Relaxed point defects in Zn2LiAlO4 (Pmn21)

Each is one defect in a periodic cell, named by the atoms that it adds and removes. Nearby atoms may have rearranged, and its site needn't be the most stable one. Unless it was free, the lattice is the bulk crystal's, which may come from another functional.

One interstitial O atom (Al8Li8O33Zn16, charge -1, atomic moments summing to 0.9 μB), loosely relaxed in r2SCAN+rVV10:
65
Lattice="6.3413 5.4051 -5.0463 6.3413 -5.4051 -5.0463 -6.3413 5.4051 -5.0463" pbc="T T T"
O 6.343 4.488 -13.385
Zn 4.716 3.694 -12.632
Zn 7.969 3.693 -12.632
O 3.146 0.954 -10.854
O 9.54 0.953 -10.854
O 1.538 3.709 -10.757
O 3.109 6.295 -10.812
O 4.883 3.662 -10.659
O 7.802 3.662 -10.658
O 6.343 0.774 -10.645
O 1.455 9.035 -10.649
Zn 4.744 1.774 -10.087
Zn 7.941 1.774 -10.087
Al 0.002 4.366 -10.055
Li 3.166 4.499 -10.107
Al 6.343 4.495 -10.104
Zn 1.515 7.138 -10.065
Zn 1.551 1.818 -10.028
O 0.003 2.843 -8.948
O 6.343 -0.985 -8.393
O 6.342 4.451 -8.34
O 0 4.846 -8.264
O 3.234 -0.788 -8.194
O 9.452 -0.786 -8.194
O -1.913 1.668 -8.066
O 1.916 1.666 -8.067
O 4.735 1.713 -8.112
O 7.95 1.714 -8.112
O 3.153 4.634 -8.132
O -1.733 7.198 -8.103
O 1.735 7.198 -8.104
Li 0.002 1.01 -7.682
Zn -1.539 3.578 -7.657
Zn 1.541 3.577 -7.658
Zn 4.776 -1.855 -7.629
Zn 7.91 -1.854 -7.63
Li 6.343 0.803 -7.579
Zn 4.739 3.609 -7.578
Zn 7.946 3.61 -7.578
Al 3.175 6.309 -7.573
Al 3.319 0.838 -7.527
Al 9.367 0.839 -7.527
Li 0.001 6.525 -7.484
O 3.236 0.889 -5.765
O 6.343 -4.676 -5.662
O 4.806 -1.696 -5.71
O 0.001 0.744 -5.668
O -1.449 3.649 -5.672
O 1.452 3.649 -5.673
O 6.343 0.668 -5.628
O 4.89 3.63 -5.603
Li 3.178 -0.907 -5.061
Zn -1.598 1.758 -5.134
Zn 1.601 1.757 -5.134
Li -3.168 4.511 -5.105
Al 0.002 4.487 -5.104
Li 3.171 4.511 -5.106
Al 6.343 4.486 -5.061
Zn 4.794 -3.587 -4.982
Zn 4.83 1.732 -5.019
O 3.189 -0.771 -3.086
O -1.702 1.681 -3.149
O 1.703 1.681 -3.149
Li 0.001 0.863 -2.568
Al 3.169 0.905 -2.527

One interstitial Al atom (Al9Li8O32Zn16, charge +3), loosely relaxed in r2SCAN+rVV10:
65
Lattice="6.3413 5.4051 -5.0463 6.3413 -5.4051 -5.0463 -6.3413 5.4051 -5.0463" pbc="T T T"
O 6.351 4.499 -13.294
Zn 4.763 3.611 -12.66
Zn 7.961 3.592 -12.606
Li 3.169 4.808 -10.947
O 3.171 6.585 -10.923
O 3.172 1.161 -10.746
O 7.678 3.629 -10.658
O 1.441 9.116 -10.63
O 1.707 3.613 -10.472
O 4.633 3.614 -10.472
Zn 1.326 1.583 -10.268
Zn 5.018 1.585 -10.267
Zn 7.993 1.776 -10.15
Al 0.102 4.461 -10.052
Al 6.24 4.459 -10.052
Zn 1.558 7.236 -10.086
Al -0.031 9.839 -10.006
Al 3.169 3.072 -9.304
O 1.898 1.965 -8.329
O 4.444 1.965 -8.328
O 0.03 4.466 -8.3
O 6.311 4.466 -8.3
O 6.33 -0.906 -8.246
O -1.684 1.806 -8.194
O 8.025 1.805 -8.193
O 3.171 4.494 -8.153
O 3.17 -0.74 -8.143
O 1.727 7.112 -8.135
O -1.683 7.136 -8.033
O 9.511 -0.692 -7.918
Zn 4.721 -1.814 -7.56
Zn 7.919 -1.794 -7.616
Li -0.077 0.901 -7.56
Al 3.171 0.907 -7.575
Li 6.419 0.901 -7.56
Al 9.512 1.075 -7.631
Zn -1.598 3.669 -7.558
Zn 7.938 3.669 -7.558
Al 3.17 6.243 -7.616
Li 0.061 6.268 -7.626
Al -3.17 6.349 -7.488
Zn 1.448 3.681 -7.316
Zn 4.893 3.681 -7.315
O 3.171 0.923 -5.825
O 3.171 6.215 -5.846
O 0.168 6.03 -5.684
O 5.006 -1.776 -5.613
O -0.048 0.707 -5.619
O 6.39 0.707 -5.62
O -1.44 3.711 -5.583
O 1.492 3.553 -5.426
O 4.849 3.553 -5.426
Zn 4.689 -3.628 -5.104
Li 3.172 -0.913 -5.047
Zn 1.56 1.632 -4.969
Zn 4.783 1.632 -4.968
Zn -1.557 1.831 -5.041
Al 0.031 4.433 -4.958
Li -3.171 4.466 -5.034
Li 3.171 4.476 -4.951
O -1.728 1.707 -3.09
O 3.17 -0.702 -3.041
O 1.683 1.73 -2.987
Li -0.062 0.862 -2.58
O -0.169 0.626 -0.638

O in place of one Li atom (Al8Li7O33Zn16, charge +1, atomic moments summing to 1.8 μB), loosely relaxed in r2SCAN+rVV10:
64
Lattice="6.3413 5.4051 -5.0463 6.3413 -5.4051 -5.0463 -6.3413 5.4051 -5.0463" pbc="T T T"
O 6.345 4.474 -13.384
Zn 4.759 3.614 -12.664
Zn 7.942 3.627 -12.639
O 3.181 0.923 -10.851
O 9.487 1.051 -10.889
O 3.163 6.374 -10.847
O 6.343 0.784 -10.671
O 4.874 3.68 -10.683
O 7.799 3.694 -10.671
O 1.503 9.084 -10.656
O 1.451 3.635 -10.579
Li 3.183 4.541 -10.169
Zn 1.573 1.723 -10.108
Zn 4.747 1.82 -10.113
Zn 7.9 1.826 -10.085
Al 6.329 4.499 -10.116
Zn 1.546 7.195 -10.114
Al 0.031 9.893 -10.099
O 6.341 4.485 -8.356
O 6.348 -0.946 -8.308
O -0.011 4.475 -8.309
O 3.184 -0.762 -8.162
O 4.625 1.745 -8.151
O 3.189 4.662 -8.171
O -1.72 1.732 -8.129
O 1.705 1.717 -8.115
O 8.034 1.755 -8.128
O -1.708 7.135 -8.129
O 1.695 7.146 -8.149
O 9.48 -0.777 -7.975
Zn 1.633 3.612 -7.836
Zn 4.729 -1.79 -7.551
Li -0.017 0.878 -7.601
Al 3.186 0.897 -7.581
Li 6.334 0.91 -7.574
Al 9.491 0.94 -7.563
Zn -1.621 3.62 -7.603
Zn 4.757 3.634 -7.586
Zn 7.924 3.647 -7.583
Al -3.161 6.309 -7.566
Li 0 6.305 -7.596
Al 3.161 6.326 -7.608
Zn 7.906 -1.801 -7.501
O 3.186 0.926 -5.816
O 5.019 3.565 -5.673
O 6.339 -4.665 -5.64
O 4.878 -1.773 -5.591
O 6.344 0.728 -5.634
O -0.008 0.771 -5.64
O -1.418 3.65 -5.631
O 1.463 3.689 -5.609
O 2.625 4.27 -5.193
Li 3.181 -0.918 -5.079
Li -3.162 4.506 -5.075
Zn 4.776 -3.669 -5.041
Al 6.319 -0.917 -5.037
Zn 1.6 1.584 -4.994
Zn -1.583 1.777 -5.048
Zn 4.78 1.76 -5.046
Al -0.108 4.587 -4.988
O 3.164 -0.749 -3.119
O -1.708 1.745 -3.087
O 1.712 1.747 -3.075
Li -0.018 0.877 -2.543

O in place of one Li atom (Al8Li7O33Zn16, charge +3), loosely relaxed in r2SCAN+rVV10:
64
Lattice="6.3413 5.4051 -5.0463 6.3413 -5.4051 -5.0463 -6.3413 5.4051 -5.0463" pbc="T T T"
O 6.357 4.491 -13.385
Zn 4.87 3.56 -12.638
Zn 7.964 3.622 -12.637
O 3.171 0.932 -10.886
O 3.171 6.276 -10.894
O 6.309 0.742 -10.701
O 7.796 3.649 -10.673
O 1.476 3.677 -10.707
O 4.866 3.676 -10.706
O 1.513 9.025 -10.654
O 9.513 0.769 -10.59
Zn 1.612 1.787 -10.119
Zn 4.729 1.786 -10.118
Li 3.171 4.479 -10.121
Al 6.336 4.494 -10.117
Zn 1.594 7.156 -10.074
Al 0.085 9.902 -10.095
Zn 7.733 1.837 -10.039
O 9.512 -0.571 -8.5
O 6.326 -0.914 -8.338
O 0.006 4.46 -8.35
O 6.335 4.46 -8.35
O 3.171 -0.765 -8.171
O 1.713 1.729 -8.161
O 4.628 1.73 -8.161
O -1.716 7.162 -8.175
O -1.681 1.8 -8.126
O 8.023 1.8 -8.125
O 3.17 4.573 -8.115
O 1.736 7.101 -8.057
Zn 4.719 -1.783 -7.591
Zn 7.816 -1.843 -7.593
Li 0.013 0.905 -7.573
Al 3.171 0.897 -7.595
Li 6.328 0.905 -7.573
Al 9.513 1.083 -7.585
Zn 1.568 3.589 -7.599
Zn 4.774 3.59 -7.598
Zn -1.602 3.695 -7.57
Zn 7.943 3.695 -7.57
Al 3.171 6.23 -7.579
Li -0.009 6.278 -7.615
O 3.171 0.923 -5.826
O 6.375 -4.663 -5.654
O 1.254 3.549 -5.699
O 5.089 3.549 -5.699
O 4.887 -1.756 -5.627
O -0.017 0.761 -5.616
O 6.36 0.762 -5.616
O -1.512 3.62 -5.607
Li 3.171 -0.895 -5.091
Al 6.347 -0.911 -5.071
Zn 1.58 1.749 -5.092
Zn 4.762 1.748 -5.093
Li -3.17 4.54 -5.069
Zn 4.95 -3.568 -4.993
Zn -1.593 1.75 -5.028
Al -0.084 4.497 -5.049
O 3.173 4.825 -4.925
O 3.17 -0.736 -3.137
O 1.716 1.757 -3.128
O -1.736 1.696 -3.01
Li 0.009 0.873 -2.569
Al 3.171 0.931 -2.553

O in place of one Li atom (Al8Li7O33Zn16, charge -3), loosely relaxed in r2SCAN+rVV10:
64
Lattice="6.3413 5.4051 -5.0463 6.3413 -5.4051 -5.0463 -6.3413 5.4051 -5.0463" pbc="T T T"
O 6.416 4.392 -13.354
Zn 4.837 3.561 -12.609
Zn 8.027 3.422 -12.525
O 3.175 4.423 -12.491
O 9.509 2.009 -11.586
O 3.178 6.402 -10.912
O 3.17 0.941 -10.832
O 6.404 0.734 -10.659
O 1.524 9.186 -10.684
O 1.408 3.573 -10.587
O 4.935 3.574 -10.586
O 7.774 3.624 -10.547
Li 3.172 4.5 -10.483
Zn 1.508 7.22 -10.449
Zn 8.105 1.647 -10.112
Zn 1.524 1.717 -10.074
Zn 4.815 1.717 -10.074
Al 0.019 9.871 -10.076
Al 0.005 4.458 -10.047
Al 6.336 4.46 -10.044
O 9.501 0.457 -9.524
O 1.575 7.09 -8.49
O 6.273 -1.012 -8.312
O 0.03 4.491 -8.29
O 6.311 4.496 -8.287
O 3.173 -0.792 -8.117
O 1.737 1.725 -8.114
O 4.603 1.727 -8.114
O 3.171 4.7 -8.149
O -1.692 7.078 -8.111
Al 3.168 6.455 -7.985
O -1.594 1.747 -7.93
O 7.931 1.752 -7.915
Al 9.509 0.793 -7.756
Zn 7.853 -1.84 -7.565
Li 0.051 0.826 -7.601
Li 6.288 0.828 -7.601
Al 3.171 0.862 -7.55
Zn -1.589 3.634 -7.615
Zn 7.932 3.64 -7.615
Li 0.047 6.277 -7.618
Zn 4.665 -1.976 -7.479
Zn 1.642 3.647 -7.548
Zn 4.7 3.649 -7.545
Al -3.17 6.296 -7.547
O 3.17 0.875 -5.787
O 0.058 0.662 -5.685
O 6.281 0.66 -5.686
O 1.293 3.504 -5.652
O 5.051 3.504 -5.651
O 6.276 -4.675 -5.608
O -1.518 3.779 -5.638
O 4.911 -1.787 -5.505
Zn -1.504 1.818 -5.385
Zn 4.571 -3.765 -5.061
Li 3.171 -0.988 -5.086
Zn 1.574 1.716 -5.037
Zn 4.768 1.715 -5.037
Li -3.17 4.514 -5.021
Al -0.013 4.471 -5.034
O -1.576 1.687 -3.428
O 3.172 -0.747 -3.128
O 1.694 1.673 -3.064
Li -0.047 0.872 -2.561

O in place of one Li atom (Al8Li7O33Zn16, charge -2, atomic moments summing to 0.9 μB), loosely relaxed in r2SCAN+rVV10:
64
Lattice="6.3413 5.4051 -5.0463 6.3413 -5.4051 -5.0463 -6.3413 5.4051 -5.0463" pbc="T T T"
O 6.383 4.426 -13.373
Zn 4.829 3.55 -12.622
Zn 7.969 3.506 -12.55
O 9.512 1.785 -11.315
O 3.171 6.415 -10.948
O 3.171 0.927 -10.848
O 6.379 0.722 -10.674
O 1.525 9.153 -10.676
O 1.442 3.593 -10.616
O 4.9 3.593 -10.615
O 7.753 3.638 -10.602
Li 3.171 4.525 -10.418
Zn 1.544 7.22 -10.32
Zn 8.016 1.647 -10.071
Zn 1.546 1.728 -10.09
Zn 4.796 1.728 -10.09
Al 0.024 4.468 -10.068
Al 6.318 4.468 -10.068
Al 0.019 9.864 -10.094
O 9.513 0.263 -9.531
O 1.635 7.128 -8.364
O 6.301 -0.979 -8.327
O 0.035 4.484 -8.31
O 6.307 4.484 -8.31
O 3.171 -0.807 -8.114
O 1.732 1.712 -8.129
O 4.61 1.712 -8.129
O 3.171 4.694 -8.148
O -1.693 7.078 -8.125
O -1.634 1.774 -8.049
O 7.976 1.774 -8.049
Al 3.171 6.42 -7.821
Al 9.512 0.841 -7.739
Zn 7.855 -1.856 -7.576
O 9.512 -0.942 -7.601
Li 0.026 0.856 -7.6
Al 3.171 0.861 -7.559
Li 6.316 0.856 -7.6
Zn 1.64 3.628 -7.559
Zn 4.702 3.628 -7.559
Zn -1.581 3.651 -7.601
Zn 7.923 3.651 -7.601
Al -3.17 6.29 -7.565
Li 0.04 6.273 -7.614
Zn 4.714 -1.899 -7.504
O 3.171 0.871 -5.797
O 0.01 0.691 -5.672
O 6.332 0.69 -5.672
O 1.293 3.504 -5.667
O 5.05 3.504 -5.668
O 6.304 -4.684 -5.627
O 4.931 -1.767 -5.557
O -1.524 3.748 -5.63
Zn -1.544 1.815 -5.274
Li 3.171 -0.99 -5.096
Zn 1.573 1.714 -5.054
Zn 4.769 1.715 -5.054
Zn 4.668 -3.759 -5.024
Li -3.17 4.515 -5.032
Al -0.017 4.459 -5.048
O -1.635 1.723 -3.318
O 3.171 -0.758 -3.135
O 1.693 1.673 -3.079
Li -0.04 0.868 -2.568

O in place of one Zn atom (Al8Li8O33Zn15, charge +2), loosely relaxed in r2SCAN+rVV10:
64
Lattice="6.3413 5.4051 -5.0463 6.3413 -5.4051 -5.0463 -6.3413 5.4051 -5.0463" pbc="T T T"
O 6.339 4.463 -13.379
Zn 7.915 3.585 -12.637
Zn 4.74 3.656 -12.611
O 9.517 0.929 -10.873
O 3.234 6.347 -10.858
O 3.195 0.954 -10.815
O 6.315 0.763 -10.661
O 7.848 3.619 -10.654
O 1.461 3.703 -10.697
O 4.935 3.682 -10.643
O 1.469 9.056 -10.637
Zn 1.541 1.816 -10.189
Zn 7.927 1.725 -10.089
Zn 4.778 1.807 -10.067
Al 6.42 4.435 -10.065
Li 3.191 4.531 -10.137
Zn 1.605 7.16 -10.123
Al 0.014 9.904 -10.098
O -0.009 4.488 -8.353
O 6.333 -0.938 -8.339
O 6.368 4.469 -8.32
O 9.517 -0.751 -8.154
O -1.706 1.745 -8.152
O 1.646 1.797 -8.208
O 3.182 4.648 -8.185
O 1.705 7.126 -8.153
O 3.145 -0.743 -8.088
O 8.051 1.738 -8.121
O 4.569 1.757 -8.066
O -1.724 7.156 -8.126
Li -0.006 0.906 -7.702
Al 3.066 0.944 -7.706
Zn 4.744 -1.782 -7.583
Zn 7.941 -1.768 -7.63
Li 6.327 0.888 -7.599
Al 9.525 0.915 -7.581
Zn -1.575 3.616 -7.591
Zn 1.592 3.664 -7.602
Zn 4.747 3.666 -7.581
Li 0.013 6.284 -7.587
Al 3.171 6.311 -7.595
Zn 7.955 3.618 -7.549
Al -3.148 6.298 -7.539
O 2.753 1 -5.766
O 0.12 0.731 -5.687
O 1.5 3.801 -5.684
O 6.339 -4.655 -5.638
O 4.865 -1.736 -5.617
O 6.301 0.764 -5.643
O -1.447 3.64 -5.618
O 4.882 3.665 -5.613
O 1.654 1.537 -5.253
Zn 4.767 -3.638 -5.077
Al 6.326 -0.906 -5.066
Zn -1.522 1.777 -5.056
Li -3.171 4.481 -5.06
Al -0.01 4.49 -5.052
Li 3.202 4.516 -5.058
Li 3.17 -1.071 -4.993
Zn 4.897 1.867 -4.968
O 3.18 -0.753 -3.096
O -1.704 1.741 -3.108
O 1.707 1.749 -2.929
Li -0.007 0.886 -2.56

O in place of one Zn atom (Al8Li8O33Zn15, charge -2), loosely relaxed in r2SCAN+rVV10:
64
Lattice="6.3413 5.4051 -5.0463 6.3413 -5.4051 -5.0463 -6.3413 5.4051 -5.0463" pbc="T T T"
O 6.324 4.443 -13.394
Zn 4.726 3.673 -12.559
Zn 7.916 3.651 -12.581
Al 3.165 6.348 -12.592
O 3.202 0.861 -10.849
O 9.516 0.963 -10.848
O 3.175 6.389 -10.837
O 6.27 0.777 -10.654
O 1.491 3.738 -10.699
O 1.453 9.077 -10.67
O 4.847 3.629 -10.609
O 7.747 3.573 -10.631
Zn 1.589 1.823 -10.274
Zn 7.88 1.704 -10.086
Al 0.026 4.508 -10.101
Al 6.329 4.515 -10.112
Li 3.164 4.553 -10.114
Zn 1.613 7.21 -10.071
Zn 4.708 1.768 -10.05
O 6.297 -0.878 -8.33
O 1.693 1.79 -8.297
O -0.003 4.488 -8.336
O 6.319 4.477 -8.336
O 3.114 -0.745 -8.178
O 3.142 4.686 -8.161
O 9.523 -0.708 -8.145
O 8.029 1.748 -8.111
O -1.74 1.779 -8.144
O 4.533 1.778 -8.104
O -1.728 7.181 -8.086
O 1.683 7.162 -8.102
Zn 7.92 -1.78 -7.693
Zn 4.708 -1.723 -7.566
Li 0.026 0.927 -7.601
Li 6.273 0.914 -7.559
Zn -1.59 3.654 -7.574
Zn 4.701 3.654 -7.607
Zn 7.922 3.652 -7.602
Li -0.019 6.287 -7.554
Al 3.153 6.334 -7.563
Al 3.05 0.918 -7.52
Zn 1.579 3.573 -7.502
O 3.816 0.592 -5.856
O 2.275 0.826 -5.858
O -0.192 0.651 -5.787
O 6.326 -4.661 -5.645
O 4.948 -1.797 -5.613
O 6.405 0.782 -5.6
O -1.469 3.676 -5.605
O 4.884 3.694 -5.625
O 1.496 3.871 -5.63
Zn 4.782 -3.642 -5.051
Zn -1.483 1.782 -5.051
Li -3.171 4.512 -5.063
Al 0.005 4.5 -5.057
Li 3.146 4.511 -5.07
Al 6.347 4.51 -5.058
Li 3.099 -0.924 -5.044
Zn 4.887 1.88 -4.955
O 3.165 -0.746 -3.106
O -1.75 1.785 -3.083
O 1.649 1.752 -2.837
Li -0.001 0.927 -2.598
Al 3.127 0.93 -2.531

O in place of one Zn atom (Al8Li8O33Zn15, charge -4), loosely relaxed in r2SCAN+rVV10:
64
Lattice="6.3413 5.4051 -5.0463 6.3413 -5.4051 -5.0463 -6.3413 5.4051 -5.0463" pbc="T T T"
O 6.373 4.342 -13.412
Zn 4.749 3.602 -12.583
Zn 8.002 3.589 -12.602
Al 3.211 6.324 -12.618
O 3.215 6.386 -10.862
O 9.5 0.925 -10.824
O 3.375 0.728 -10.71
O 1.498 3.75 -10.732
O 1.477 9.059 -10.698
O 4.872 3.503 -10.618
O 7.801 3.556 -10.641
Zn 1.675 1.773 -10.403
Al 6.328 4.437 -10.174
Li 3.191 4.524 -10.175
Zn 7.85 1.63 -10.061
Zn 1.632 7.174 -10.09
Zn 4.897 1.63 -9.975
O 0.014 4.409 -8.426
O 6.352 4.499 -8.395
O 6.374 -0.429 -8.301
O 1.751 1.672 -8.32
O 3.216 -0.808 -8.152
O -1.706 1.722 -8.245
O 3.123 4.623 -8.232
O 9.54 -0.754 -8.139
O 4.61 1.823 -8.058
O 8.118 1.824 -8.108
O -1.653 7.12 -8.12
O 1.613 7.098 -8.114
Zn 4.967 -1.816 -7.771
Zn 7.83 -1.829 -7.792
Li 0.034 0.839 -7.723
Al 3.166 0.882 -7.579
Zn 1.581 3.474 -7.598
Zn -1.541 3.573 -7.625
Zn 4.72 3.722 -7.61
Zn 7.975 3.723 -7.629
Li -0.002 6.182 -7.591
Li 6.35 1.132 -7.462
Al 3.044 6.235 -7.536
Al -3.019 6.24 -7.432
O -0.209 0.509 -5.942
O 3.201 0.839 -5.855
O 1.619 3.963 -5.797
O 4.939 -1.735 -5.728
O -1.481 3.688 -5.726
O 0.006 6.054 -5.686
O 6.332 -4.687 -5.592
O 6.339 0.827 -5.558
O 4.903 3.654 -5.637
Zn 4.783 -3.602 -5.184
Li 3.172 -0.869 -5.134
Al 6.372 -0.886 -5.134
Zn 4.633 1.76 -5.061
Li 3.197 4.502 -5.07
Al 6.36 4.466 -5.067
Zn -1.33 1.771 -5.02
Al 0.094 4.28 -4.971
Li -3.098 4.402 -5.032
O 0.122 2.712 -3.995
O 3.242 -0.753 -3.154
O -1.922 1.679 -3.049
Li 0.106 1.135 -2.873
O 1.859 1.685 -2.439

O in place of one Zn atom (Al8Li8O33Zn15, charge +1, atomic moments summing to 0.9 μB), loosely relaxed in r2SCAN+rVV10:
64
Lattice="6.3413 5.4051 -5.0463 6.3413 -5.4051 -5.0463 -6.3413 5.4051 -5.0463" pbc="T T T"
O 6.339 4.46 -13.385
Zn 4.746 3.642 -12.608
Zn 7.917 3.594 -12.633
Al 3.185 6.326 -12.621
O 9.521 0.938 -10.872
O 3.211 6.353 -10.854
O 3.192 0.927 -10.817
O 6.324 0.758 -10.66
O 7.834 3.634 -10.654
O 1.451 3.705 -10.69
O 4.906 3.658 -10.64
O 1.466 9.062 -10.645
Zn 1.552 1.812 -10.197
Zn 7.926 1.738 -10.094
Zn 4.774 1.784 -10.062
Al 6.387 4.444 -10.078
Li 3.172 4.528 -10.131
Zn 1.589 7.165 -10.121
O 6.328 -0.931 -8.335
O -0.004 4.483 -8.341
O 6.357 4.465 -8.326
O 9.531 -0.742 -8.151
O -1.707 1.749 -8.153
O 1.66 1.777 -8.202
O 3.17 4.656 -8.182
O 3.151 -0.744 -8.098
O 4.587 1.749 -8.061
O 8.051 1.732 -8.12
O 1.699 7.13 -8.149
O -1.732 7.152 -8.136
Li -0.003 0.904 -7.689
Al 3.086 0.939 -7.686
Zn 4.747 -1.786 -7.58
Zn 7.945 -1.748 -7.633
Li 6.332 0.888 -7.596
Zn -1.582 3.62 -7.585
Zn 1.59 3.64 -7.592
Zn 7.948 3.616 -7.563
Zn 4.736 3.665 -7.589
Li 0.008 6.283 -7.582
Al 3.167 6.315 -7.59
Al -3.149 6.29 -7.537
O 2.935 0.989 -5.769
O -0.025 0.684 -5.732
O 1.528 3.82 -5.659
O 6.331 -4.656 -5.646
O 4.859 -1.718 -5.611
O 6.3 0.767 -5.637
O -1.442 3.647 -5.615
O 4.88 3.669 -5.619
O 1.805 1.518 -5.257
Zn 4.766 -3.62 -5.077
Al 6.328 -0.901 -5.056
Zn -1.528 1.78 -5.055
Li -3.168 4.487 -5.055
Li 3.215 4.537 -5.058
Al 6.35 4.499 -5.055
Li 3.152 -1.009 -5.009
Zn 4.85 1.853 -4.997
Al -0.003 4.49 -5.047
O 3.174 -0.756 -3.102
O -1.71 1.74 -3.102
O 1.694 1.742 -2.919
Li -0.022 0.879 -2.57

O in place of one Zn atom (Al8Li8O33Zn15, charge -1, atomic moments summing to 0.9 μB), loosely relaxed in r2SCAN+rVV10:
64
Lattice="6.3413 5.4051 -5.0463 6.3413 -5.4051 -5.0463 -6.3413 5.4051 -5.0463" pbc="T T T"
O 6.317 4.437 -13.386
Zn 7.898 3.614 -12.602
Zn 4.717 3.654 -12.568
Al 3.172 6.341 -12.608
O 9.518 0.972 -10.86
O 3.227 0.844 -10.813
O 3.195 6.378 -10.847
O 1.481 3.742 -10.697
O 1.45 9.065 -10.65
O 6.304 0.775 -10.647
O 4.873 3.616 -10.614
O 7.805 3.633 -10.632
Zn 1.58 1.809 -10.328
Zn 7.899 1.735 -10.089
Li 3.17 4.537 -10.124
Al 6.341 4.486 -10.099
Zn 1.605 7.182 -10.098
Zn 4.735 1.754 -10.035
O 6.314 -0.898 -8.34
O 1.676 1.79 -8.334
O -0.017 4.495 -8.347
O 6.329 4.464 -8.332
O 9.525 -0.718 -8.156
O -1.733 1.778 -8.152
O 3.161 4.679 -8.175
O 3.101 -0.735 -8.119
O 8.037 1.75 -8.115
O 4.548 1.761 -8.067
O 1.684 7.144 -8.124
O -1.727 7.16 -8.086
Zn 7.934 -1.786 -7.685
Zn 4.72 -1.738 -7.597
Li 0.008 0.917 -7.643
Al 3.037 0.949 -7.588
Li 6.3 0.903 -7.583
Zn -1.581 3.644 -7.555
Zn 1.579 3.6 -7.573
Zn 7.927 3.644 -7.574
Zn 4.712 3.655 -7.594
Li -0.012 6.281 -7.551
Al 3.16 6.329 -7.576
Al -3.194 6.312 -7.538
O -0.127 0.645 -5.779
O 3.517 0.683 -5.782
O 2.191 1.287 -5.791
O 1.505 3.835 -5.676
O 6.304 -4.673 -5.644
O 4.907 -1.747 -5.625
O 6.351 0.777 -5.622
O -1.454 3.662 -5.594
O 4.876 3.663 -5.617
Zn 4.782 -3.625 -5.062
Al 6.358 -0.9 -5.062
Zn -1.476 1.769 -5.061
Al 0.024 4.489 -5.064
Li 3.156 4.514 -5.081
Al 6.335 4.498 -5.051
Li 3.181 -1.062 -4.982
Li -3.171 4.492 -5.04
Zn 4.89 1.856 -4.943
O 3.171 -0.759 -3.09
O -1.74 1.778 -3.098
O 1.663 1.736 -2.776
Li 0 0.911 -2.587

O in place of one Zn atom (Al8Li8O33Zn15, charge -3, atomic moments summing to 0.9 μB), relaxed in r2SCAN+rVV10:
64
Lattice="6.3413 5.4051 -5.0463 6.3413 -5.4051 -5.0463 -6.3413 5.4051 -5.0463" pbc="T T T"
O 6.335 4.322 -13.415
Zn 4.719 3.598 -12.578
Zn 7.939 3.603 -12.592
Al 3.195 6.317 -12.598
O 9.562 0.954 -10.892
O 3.212 6.389 -10.846
O 3.354 0.726 -10.706
O 6.378 0.659 -10.671
O 1.479 3.755 -10.702
O 1.462 9.052 -10.705
O 4.852 3.479 -10.617
O 7.797 3.552 -10.635
Zn 1.656 1.774 -10.37
Al 6.308 4.405 -10.177
Li 3.192 4.525 -10.178
Zn 7.923 1.653 -10.094
Zn 1.611 7.174 -10.107
Zn 4.868 1.626 -9.985
O 0.01 4.449 -8.377
O 6.349 4.488 -8.401
O 6.269 -0.666 -8.267
O 1.741 1.73 -8.297
O -1.732 1.747 -8.2
O 3.205 4.683 -8.233
O 3.133 -0.77 -8.144
O 9.514 -0.753 -8.148
O 4.616 1.776 -8.057
O 8.075 1.757 -8.118
O -1.687 7.111 -8.102
O 1.715 7.128 -8.132
Zn 7.853 -1.852 -7.781
Li 0.025 0.841 -7.745
Zn 1.63 3.557 -7.663
Zn 4.774 -1.722 -7.618
Al 3.13 0.914 -7.551
Zn -1.562 3.606 -7.598
Zn 4.744 3.669 -7.606
Zn 7.951 3.666 -7.631
Li 0.032 6.23 -7.571
Al 3.198 6.323 -7.609
Li 6.326 1.004 -7.496
Al -3.069 6.242 -7.423
O -0.241 0.456 -5.978
O 3.185 0.85 -5.832
O 1.625 3.972 -5.813
O -1.49 3.693 -5.671
O 4.897 -1.718 -5.637
O 6.328 0.818 -5.568
O 4.89 3.643 -5.641
O 6.322 -4.691 -5.538
Zn 4.805 -3.596 -5.112
Al 6.36 -0.877 -5.091
Li 3.129 -0.839 -5.082
Zn -1.292 1.78 -5.119
Li 3.24 4.53 -5.084
Al 6.346 4.451 -5.068
Zn 4.63 1.757 -5.046
Al 0.073 4.327 -5.002
Li -3.142 4.406 -5.026
O 0.521 2.639 -4.391
O 3.204 -0.762 -3.121
O -1.72 1.792 -3.112
Li 0.138 1.041 -2.921
O 1.788 1.681 -2.394
